Relaxed structures: P6/mmm YB2(11-20) on P63/mmc CrSb(10-10)

3 cells of YB2(11-20) on 3 of CrSb(10-10), with [1-101] along [1-21-3]; the film is strained by +4.1% and −0.2% in the plane and −0.4% along its normal. The learned potential PET-MAD placed the film on the substrate, for up to three pairs of terminations. DFT then relaxed up to 6 Å on each side of the interface, with the rest of the substrate held and the rest of the film rigid, and the same atoms of each slab alone.

The interface (42 B, 24 Cr, 24 Sb and 21 Y atoms), relaxed in r2SCAN+rVV10:
111
Lattice="4.1609 5.5009 0 -8.3219 5.5009 0 0 0 38.4" pbc="T T F"
Sb 0 1.375 6.628
Sb -4.161 6.876 6.628
Sb 0 6.876 6.628
Cr -2.08 2.751 7.829
Cr 2.08 2.751 7.829
Cr -6.241 5.501 7.829
Cr -2.08 5.501 7.829
Cr 2.08 5.501 7.829
Cr -2.08 8.251 7.829
Sb -4.161 4.126 9.03
Sb 0 4.126 9.03
Sb -4.161 9.627 9.03
Sb -2.08 1.375 10.231
Sb -6.241 6.876 10.231
Sb -2.08 6.876 10.231
Cr 0 0 11.432
Cr -4.161 2.75 11.432
Cr 0 2.751 11.432
Cr -4.161 5.501 11.432
Cr 0 5.501 11.432
Cr -4.161 8.251 11.432
Sb -6.241 4.126 12.634
Sb -2.08 4.126 12.634
Sb 2.08 4.126 12.634
Sb 0 1.375 13.835
Sb -4.161 6.876 13.835
Sb 0 6.876 13.835
Cr 2.073 2.765 15.033
Cr -2.068 5.505 15.006
Cr 2.089 5.484 15.031
Cr -2.094 8.247 15.007
Cr -2.061 2.716 15.061
Cr -6.261 5.535 15.062
Sb -4.16 4.125 16.074
Sb -0.001 4.188 16.271
Sb -4.159 9.562 16.277
Sb -2.081 6.876 17.389
Sb 2.075 6.73 17.464
Sb -6.235 7.018 17.468
Cr -4.179 5.594 18.392
Cr 0.021 8.154 18.389
Cr -0.056 2.751 18.647
Cr -8.268 5.497 18.656
Cr -0.043 5.52 18.926
Cr -4.118 8.226 18.943
Sb -5.953 4.039 19.657
Sb -2.362 4.205 19.654
Sb 2.077 4.132 20.293
Y -2.081 6.87 21.357
Y -0.59 3.102 21.634
Y -7.729 5.125 21.637
B -4.732 8.093 21.847
B -5.013 3.845 21.854
B -3.3 4.383 21.854
B 0.58 5.636 21.854
B 2.205 6.161 21.958
B -6.356 7.569 21.958
B -3.663 8.417 23.25
B -0.925 1.059 23.339
B 0.934 1.668 23.337
B -2.304 4.715 23.259
B -0.49 5.311 23.25
Y -4.837 5.976 23.281
Y 0.685 7.752 23.28
B -1.848 9.014 23.259
Y 2.085 4.114 23.417
Y -0.706 3.211 24.941
B -5.085 3.806 24.938
B -3.228 4.421 24.938
Y -2.076 6.864 24.891
Y -3.447 10.517 24.941
B 0.452 5.643 24.967
B 2.317 6.266 24.977
B -6.468 7.462 24.977
B -4.605 8.086 24.967
B -0.93 1.052 26.579
B 0.939 1.675 26.579
Y 2.083 4.113 26.579
B -2.317 4.719 26.579
B -0.447 5.342 26.579
Y -4.851 5.947 26.579
Y 0.696 7.781 26.579
B -3.704 8.386 26.579
B -1.834 9.009 26.579
Y -0.69 3.197 28.249
B -5.086 3.804 28.187
B -3.227 4.423 28.186
B 0.462 5.637 28.187
B 2.321 6.257 28.186
Y -2.077 6.864 28.249
B -6.473 7.471 28.187
B -4.614 8.091 28.186
Y -3.464 10.531 28.249
Y 2.083 4.112 29.831
Y -4.851 5.946 29.831
Y 0.696 7.78 29.831
B -0.882 1.06 29.909
B 0.894 1.665 29.909
B -2.269 4.727 29.909
B -0.493 5.332 29.909
B -3.656 8.394 29.909
B -1.88 9 29.909
B -4.942 3.832 31.247
B -3.373 4.397 31.241
B 0.606 5.665 31.247
B 2.175 6.23 31.241
B -6.329 7.499 31.247
B -4.76 8.064 31.241
Y -0.687 3.196 31.652
Y -2.074 6.864 31.652
Y -3.461 10.531 31.652

The strained slab of P6/mmm YB2(11-20) alone (42 B and 21 Y atoms), relaxed in r2SCAN+rVV10:
63
Lattice="4.1609 5.5009 0 -8.3219 5.5009 0 0 0 24" pbc="T T F"
Y -0.693 3.196 6.969
Y -2.08 6.863 6.969
Y -3.467 10.53 6.969
B -4.924 3.834 7.353
B -3.398 4.39 7.353
B 0.623 5.668 7.353
B 2.15 6.224 7.353
B -6.311 7.502 7.353
B -4.785 8.058 7.353
B -0.892 1.066 8.667
B 0.892 1.658 8.667
B -2.279 4.734 8.667
B -0.495 5.325 8.667
B -3.666 8.401 8.667
B -1.882 8.992 8.667
Y 2.08 4.112 8.767
Y -4.855 5.946 8.767
Y 0.693 7.78 8.767
Y -0.694 3.195 10.334
Y -2.081 6.863 10.334
Y -3.468 10.53 10.334
B -5.083 3.804 10.402
B -3.24 4.421 10.402
B 0.465 5.638 10.402
B 2.308 6.254 10.402
B -6.47 7.471 10.402
B -4.626 8.088 10.402
B -0.934 1.05 12
B 0.935 1.673 11.999
Y 2.079 4.112 11.999
B -2.321 4.718 12
B -0.452 5.341 11.999
Y -4.856 5.946 11.999
Y 0.692 7.779 11.999
B -3.708 8.385 12
B -1.839 9.008 11.999
B -5.09 3.802 13.608
B -3.231 4.422 13.607
B 0.457 5.636 13.608
B 2.317 6.256 13.607
B -6.477 7.47 13.608
B -4.618 8.089 13.607
Y -0.694 3.195 13.669
Y -2.081 6.863 13.669
Y -3.468 10.53 13.669
B -0.887 1.058 15.33
B 0.89 1.664 15.33
Y 2.079 4.111 15.251
B -2.274 4.726 15.33
B -0.497 5.331 15.33
Y -4.856 5.945 15.251
Y 0.692 7.778 15.251
B -3.661 8.393 15.33
B -1.884 8.999 15.33
B -4.946 3.83 16.668
B -3.377 4.395 16.661
B 0.601 5.664 16.668
B 2.17 6.229 16.661
B -6.333 7.498 16.668
B -4.764 8.063 16.661
Y -0.692 3.195 17.073
Y -2.079 6.862 17.073
Y -3.466 10.53 17.073
